Relaxed surfaces of LiBiMgCl6 (P312)

Miller indices refer to the conventional cell with roughly a = 6.5 Å, c = 5.9 Å. A slab's termination, or an adsorbate's site, needn't be the most stable one. Unless it was free, the lattice is the bulk crystal's, which may come from another functional.

A (0001) slab (6 Bi, 36 Cl, 6 Li and 6 Mg atoms), relaxed in r2SCAN+rVV10 with the first 32 atoms held:
54
Lattice="6.538 0 0 0 11.3241 0 0 0 31.8561" pbc="T T F"
Cl 4.332 0.138 11.584
Cl 1.222 1.842 11.584
Cl 4.253 3.683 11.584
Cl 1.063 5.8 11.584
Cl 4.491 7.504 11.584
Cl 0.984 9.345 11.584
Li 0 0 13.029
Li 3.269 5.662 13.029
Cl 2.206 0.138 14.473
Cl 5.316 1.842 14.473
Cl 2.285 3.683 14.473
Cl 5.475 5.8 14.473
Cl 2.047 7.504 14.473
Cl 5.554 9.345 14.473
Mg 3.269 1.887 15.928
Bi 0 3.775 15.928
Mg 0 7.549 15.928
Bi 3.269 9.437 15.928
Cl 4.332 0.138 17.383
Cl 1.222 1.842 17.383
Cl 4.253 3.683 17.383
Cl 1.063 5.8 17.383
Cl 4.491 7.504 17.383
Cl 0.984 9.345 17.383
Li 0 0 18.827
Li 3.269 5.662 18.827
Cl 2.206 0.138 20.272
Cl 5.316 1.842 20.272
Cl 2.285 3.683 20.272
Cl 5.475 5.8 20.272
Cl 2.047 7.504 20.272
Cl 5.554 9.345 20.272
Cl 2.236 3.608 8.64
Cl 5.563 5.831 8.615
Cl 2.017 7.576 8.637
Cl 2.173 0.127 8.709
Cl 5.296 1.823 8.677
Cl 5.572 9.378 8.687
Li 6.522 0.058 9.781
Bi 0.009 3.861 10.037
Mg 3.26 1.937 10.133
Mg 0.008 7.517 10.102
Bi 3.258 9.358 10.071
Mg 0.009 7.599 21.723
Mg 3.261 1.855 21.755
Bi 0.011 3.696 21.785
Bi 3.26 9.523 21.82
Li 3.285 5.72 22.075
Cl 1.096 5.789 23.147
Cl 4.244 0.169 23.241
Cl 1.252 1.914 23.219
Cl 4.235 3.716 23.169
Cl 4.511 7.485 23.179
Cl 1.033 9.27 23.216

A (0001) slab (8 Bi, 48 Cl, 8 Li and 8 Mg atoms), relaxed in r2SCAN+rVV10 with the first 22 atoms held:
72
Lattice="6.538 0 0 0 11.3241 0 0 0 37.6548" pbc="T T F"
Mg 3.269 1.887 15.928
Bi 0 3.775 15.928
Mg 0 7.549 15.928
Bi 3.269 9.437 15.928
Cl 4.332 0.138 17.383
Cl 1.222 1.842 17.383
Cl 4.253 3.683 17.383
Cl 1.063 5.8 17.383
Cl 4.491 7.504 17.383
Cl 0.984 9.345 17.383
Li 0 0 18.827
Li 3.269 5.662 18.827
Cl 2.206 0.138 20.272
Cl 5.316 1.842 20.272
Cl 2.285 3.683 20.272
Cl 5.475 5.8 20.272
Cl 2.047 7.504 20.272
Cl 5.554 9.345 20.272
Mg 3.269 1.887 21.727
Bi 0 3.775 21.727
Mg 0 7.549 21.727
Bi 3.269 9.437 21.727
Cl 2.197 3.562 8.636
Cl 5.631 5.773 8.594
Cl 2.029 7.639 8.613
Cl 5.493 9.347 8.646
Cl 2.243 0.069 8.678
Cl 5.329 1.888 8.658
Li 6.533 0.04 9.846
Mg 3.27 1.897 10.103
Bi 0.025 3.848 10.083
Mg 0.013 7.531 10.062
Bi 3.26 9.353 10.122
Cl 4.501 0.162 11.503
Cl 1.181 1.668 11.512
Cl 4.524 7.408 11.547
Cl 0.871 9.44 11.509
Cl 4.187 3.69 11.561
Cl 1.13 5.866 11.559
Li 3.297 5.6 12.904
Li 6.531 0.036 13.221
Cl 2.238 0.134 14.446
Cl 5.306 1.852 14.466
Cl 2.264 3.655 14.456
Cl 5.486 5.795 14.473
Cl 2.04 7.535 14.458
Cl 5.547 9.339 14.462
Cl 4.321 0.133 23.182
Cl 1.229 1.873 23.197
Cl 4.26 3.677 23.193
Cl 1.031 5.797 23.209
Cl 4.501 7.515 23.189
Cl 1.005 9.318 23.199
Li 3.276 5.698 24.434
Li 6.51 11.262 24.751
Cl 2.139 0.204 26.096
Cl 5.283 1.746 26.108
Cl 2.398 3.778 26.146
Cl 2.088 7.33 26.143
Cl 5.62 9.352 26.094
Cl 5.306 5.824 26.152
Bi 0.009 3.691 27.533
Mg 3.256 1.869 27.593
Mg 6.537 7.559 27.552
Bi 3.244 9.51 27.572
Li 3.274 5.702 27.809
Cl 1.24 1.977 29.041
Cl 4.314 3.685 29.009
Cl 1.026 5.731 28.977
Cl 4.478 7.55 28.997
Cl 1.072 9.224 29.018
Cl 4.176 0.111 29.06
